Relaxed structures: Im-3m W(110) on I4/mmm TiGa3(001)

6 cells of W(110) on 3 of TiGa3(001), with [1-1-1] along [110]; the film is strained by +2.8% and −3.0% in the plane and +0.2% along its normal. The learned potential PET-MAD placed the film on the substrate, for up to three pairs of terminations. DFT then relaxed up to 6 Å on each side of the interface, with the rest of the substrate held and the rest of the film rigid, and the same atoms of each slab alone.

The interface (Ga27Ti9W36), relaxed in r2SCAN+rVV10:
72
Lattice="3.7507 3.7507 0 -7.5015 3.7507 0 0 0 38.4" pbc="T T F"
Ga -3.749 1.879 7.106
Ga 0.002 1.879 7.106
Ga -5.626 3.753 7.101
Ga -1.876 3.754 7.101
Ga 1.875 3.753 7.101
Ga -3.749 5.629 7.106
Ga -1.871 1.872 9.232
Ga -5.622 5.623 9.232
Ga -1.871 5.623 9.232
Ti -3.75 3.745 9.346
Ti 0.001 3.745 9.346
Ti -3.75 7.496 9.346
Ga -3.748 1.877 11.444
Ga 0.003 1.877 11.444
Ga -5.626 3.752 11.444
Ga -1.875 3.752 11.444
Ga 1.876 3.752 11.444
Ga -3.748 5.627 11.444
Ti -1.865 1.883 13.634
Ga -3.743 3.749 13.623
Ga 3.743 3.744 13.625
Ga 0.008 3.759 13.638
Ti -5.632 5.615 13.619
Ti -1.876 5.631 13.629
Ga -0.01 1.838 15.802
Ga -3.74 1.899 15.812
Ga -5.614 3.731 15.806
Ga -1.849 3.755 15.798
Ga 1.842 3.758 15.802
Ga -3.771 5.64 15.776
Ti -0.072 3.72 17.932
Ga 1.609 1.706 18.049
Ti -3.472 4.03 17.968
Ti -3.968 7.27 17.984
Ga -1.587 5.895 18.231
Ga -1.946 1.829 18.252
W 1.488 3.376 20.227
W -1.69 3.897 20.229
W -0.346 1.465 20.288
W -3.584 2.039 20.314
W -4.825 4.52 20.259
W -2.965 6.374 20.367
W -1.984 1.74 22.505
W -0.107 3.613 22.498
W -3.239 4.216 22.514
W -6.353 4.869 22.507
W -1.371 6.099 22.513
W -4.5 6.743 22.507
W -0.428 1.422 24.742
W -3.548 2.042 24.748
W 1.448 3.296 24.743
W -1.675 3.921 24.743
W -4.804 4.545 24.74
W -2.927 6.421 24.745
W -1.989 1.732 26.987
W -0.114 3.607 26.987
W -3.239 4.232 26.987
W -6.365 4.857 26.987
W -1.364 6.108 26.987
W -4.49 6.733 26.987
W -0.424 1.417 29.218
W -3.55 2.043 29.218
W 1.451 3.293 29.218
W -1.675 3.918 29.218
W -4.8 4.543 29.218
W -2.925 6.418 29.218
W -1.982 1.726 31.368
W -0.106 3.601 31.368
W -3.232 4.226 31.368
W -6.358 4.851 31.368
W -1.357 6.101 31.368
W -4.482 6.727 31.368

The strained slab of Im-3m W(110) alone (W36), relaxed in r2SCAN+rVV10:
36
Lattice="3.7507 3.7507 0 -7.5015 3.7507 0 0 0 25.6" pbc="T T F"
W -0.427 1.42 7.27
W -3.552 2.046 7.27
W 1.449 3.296 7.27
W -1.677 3.921 7.27
W -4.803 4.546 7.27
W -2.927 6.422 7.27
W -1.991 1.733 9.435
W -0.116 3.608 9.435
W -3.241 4.233 9.435
W -6.367 4.859 9.435
W -1.366 6.109 9.435
W -4.492 6.734 9.435
W -0.429 1.42 11.682
W -3.555 2.045 11.682
W 1.446 3.296 11.682
W -1.679 3.921 11.682
W -4.805 4.546 11.682
W -2.93 6.421 11.682
W -1.992 1.734 13.921
W -0.117 3.609 13.921
W -3.243 4.234 13.921
W -6.368 4.859 13.921
W -1.367 6.109 13.921
W -4.493 6.735 13.921
W -0.428 1.419 16.151
W -3.553 2.044 16.151
W 1.448 3.295 16.151
W -1.678 3.92 16.151
W -4.803 4.545 16.151
W -2.928 6.42 16.151
W -1.985 1.727 18.302
W -0.11 3.603 18.302
W -3.235 4.228 18.302
W -6.361 4.853 18.302
W -1.36 6.103 18.302
W -4.486 6.728 18.302

The interface (Ga27Ti9W36), relaxed in r2SCAN+rVV10:
72
Lattice="3.7507 3.7507 0 -7.5015 3.7507 0 0 0 38.4" pbc="T T F"
Ga -3.746 3.735 7.045
Ga 0.005 3.735 7.045
Ga -3.746 7.486 7.045
Ti -1.871 1.864 7.361
Ti -5.622 5.615 7.361
Ti -1.871 5.615 7.361
Ga 0.003 1.872 9.454
Ga -5.62 3.747 9.453
Ga -1.869 3.747 9.453
Ga 1.882 3.747 9.453
Ga -3.748 5.623 9.454
Ga 0.003 5.623 9.454
Ga -1.873 1.871 11.586
Ga -5.623 5.622 11.586
Ga -1.873 5.622 11.586
Ti -3.75 3.747 11.703
Ti 0.001 3.747 11.703
Ti -3.75 7.498 11.703
Ga -3.744 1.876 13.829
Ga 0.001 1.872 13.842
Ga -5.633 3.744 13.839
Ga 1.876 3.747 13.836
Ga -1.867 3.75 13.839
Ga -3.755 5.619 13.829
Ti 1.835 1.847 16.037
Ti -1.837 1.897 16.037
Ga -3.751 3.748 15.95
Ga 0.027 3.78 15.972
Ti -1.875 5.623 16.02
Ga -3.779 7.465 15.971
Ga -3.652 1.937 18.121
Ga -5.723 3.652 18.126
Ga -1.78 3.845 18.127
Ga -3.851 5.559 18.12
Ga -0.002 1.872 18.153
Ga 1.873 3.747 18.178
W -1.627 2.157 20.285
W 0.242 4.031 20.296
W -5.883 5.332 20.286
W -4.001 7.209 20.297
W -4.687 2.809 20.408
W -2.825 4.68 20.408
W -0.005 1.87 22.51
W 1.871 3.745 22.527
W -3.124 2.474 22.56
W -6.256 3.133 22.57
W -1.255 4.357 22.57
W -4.387 5.016 22.561
W 1.556 1.561 24.782
W -1.566 2.178 24.782
W -4.694 2.809 24.787
W 3.43 3.439 24.78
W 0.31 4.051 24.78
W -2.817 4.68 24.787
W -0.005 1.869 27.026
W -3.13 2.494 27.026
W 1.871 3.745 27.026
W -1.255 4.37 27.026
W -4.381 4.995 27.026
W -2.505 6.87 27.026
W -1.566 2.18 29.257
W -4.691 2.805 29.257
W 0.31 4.056 29.257
W -2.816 4.681 29.257
W -5.941 5.306 29.257
W -4.066 7.181 29.257
W 0.003 1.863 31.407
W -3.123 2.488 31.407
W 1.878 3.739 31.407
W -1.248 4.364 31.407
W -4.373 4.989 31.407
W -2.498 6.864 31.407
